Relaxed structures: P42/ncm AuBr(001) on F-43m InP(100)

2 cells of AuBr(001) on 2 of InP(100), with [1-10] along [001]; the film is strained by −0.5% and −0.5% in the plane and +0.8% along its normal. The learned potential PET-MAD placed the film on the substrate, for up to three pairs of terminations. DFT then relaxed up to 6 Å on each side of the interface, with the rest of the substrate held and the rest of the film rigid, and the same atoms of each slab alone.

The interface (12 Au, 12 Br, 16 In and 16 P atoms), relaxed in r2SCAN+rVV10:
56
Lattice="4.162 4.162 0 -4.162 4.162 0 0 0 53.76" pbc="T T F"
In -0.001 0.005 6.762
P 0.001 2.387 6.969
P 0.001 5.946 6.967
In -2.08 6.242 8.522
In 2.078 6.242 8.523
P -2.088 4.161 10.01
P 2.088 4.16 10.011
In 0 0 11.474
In 0 4.162 11.474
P 0 2.081 12.946
P 0 6.243 12.946
In -2.081 2.081 14.417
In 2.081 2.081 14.417
P -2.081 4.162 15.889
P 2.081 4.162 15.889
In 0 0 17.36
In 0 4.162 17.36
P 0 2.081 18.832
P 0 6.243 18.832
In -2.081 2.081 20.303
In 2.081 2.081 20.303
P -2.081 4.162 21.775
P 2.081 4.162 21.775
In 0 0 23.246
In 0 4.162 23.246
P -0.001 2.086 24.712
P 0 6.238 24.712
In -2.082 2.082 26.196
In 2.08 2.082 26.194
P -2.377 4.163 27.744
P 2.374 4.162 27.744
In -0.002 4.163 28.103
Br 0.059 1.97 30.434
Br -0.062 6.36 30.433
Au -3.103 3.134 32.449
Au 1.019 3.111 32.421
Au -1.025 5.223 32.421
Au 3.098 5.199 32.449
Br -2.046 4.177 34.429
Br 2.038 4.16 34.429
Br -0.001 2.088 36.734
Br -0.001 6.25 36.734
Au 1.041 1.056 38.733
Au -1.037 3.137 38.728
Au 3.125 3.137 38.728
Au 1.041 5.218 38.733
Br -2.081 4.174 40.724
Br 2.081 4.174 40.724
Br 0 2.097 43.041
Br 0 6.259 43.041
Au -1.043 1.046 45.033
Au -3.118 3.132 45.034
Au 1.044 3.132 45.034
Au -1.043 5.208 45.033
Br -2.079 4.171 47.04
Br 2.083 4.171 47.04

The strained slab of P42/ncm AuBr(001) alone (12 Au and 12 Br atoms), relaxed in r2SCAN+rVV10:
24
Lattice="4.162 4.162 0 -4.162 4.162 0 0 0 30.24" pbc="T T F"
Br -0.004 2.092 6.815
Br -0.006 6.253 6.817
Au -1.042 1.051 8.82
Au 1.034 3.128 8.82
Au -1.043 5.213 8.823
Au 1.033 7.29 8.823
Br -2.086 4.174 10.817
Br 2.076 4.174 10.814
Br -0.004 2.089 13.12
Br -0.004 6.251 13.12
Au 1.038 1.057 15.119
Au -1.04 3.138 15.113
Au 3.122 3.138 15.113
Au 1.038 5.219 15.119
Br -2.085 4.175 17.109
Br 2.077 4.175 17.109
Br -0.003 2.098 19.426
Br -0.003 6.26 19.426
Au -1.046 1.047 21.419
Au -3.122 3.133 21.419
Au 1.04 3.133 21.419
Au -1.046 5.209 21.419
Br -2.082 4.172 23.425
Br 2.08 4.172 23.425

The interface (12 Au, 12 Br, 16 In and 16 P atoms), relaxed in r2SCAN+rVV10:
56
Lattice="4.162 4.162 0 -4.162 4.162 0 0 0 56" pbc="T T F"
P 0.004 6.188 6.868
In -1.606 6.25 8.691
In 1.603 6.253 8.701
P -2.086 4.17 10.102
P 2.081 4.167 10.099
In -0.003 0.025 11.597
In -0.002 4.137 11.593
P 0 2.081 13.061
P 0 6.243 13.061
In -2.081 2.081 14.533
In 2.081 2.081 14.533
P -2.081 4.162 16.005
P 2.081 4.162 16.005
In 0 0 17.476
In 0 4.162 17.476
P 0 2.081 18.948
P 0 6.243 18.948
In -2.081 2.081 20.419
In 2.081 2.081 20.419
P -2.081 4.162 21.891
P 2.081 4.162 21.891
In 0 0 23.362
In 0 4.162 23.362
P 0 2.081 24.834
P 0 6.243 24.834
In 2.059 6.231 26.286
In -2.064 6.25 26.332
P -2.038 4.124 27.762
P 2.175 4.2 27.801
In 0.083 3.95 29.207
In 0.124 0.242 29.318
Br -0.633 6.194 30.445
P -0.451 2.153 30.886
Br -3.103 3.335 32.769
Au 0 2.11 33.125
Au 1.695 3.879 34.142
Au -0.05 6.32 34.607
Au -2.031 4.366 34.693
Br -0.951 1.296 35.452
Br -1.008 5.367 36.683
Br -3.104 3.295 38.764
Br 1.058 3.295 38.764
Au 0.022 0.182 40.758
Au -2.062 2.263 40.763
Au 2.101 2.263 40.763
Au 0.022 4.344 40.758
Br -1.022 1.219 42.754
Br -1.022 5.381 42.754
Br -3.102 3.304 45.07
Br 1.06 3.304 45.07
Au 0.016 2.253 47.063
Au -2.059 4.339 47.064
Au 2.103 4.339 47.064
Au 0.016 6.415 47.063
Br -1.019 1.216 49.07
Br -1.019 5.378 49.07
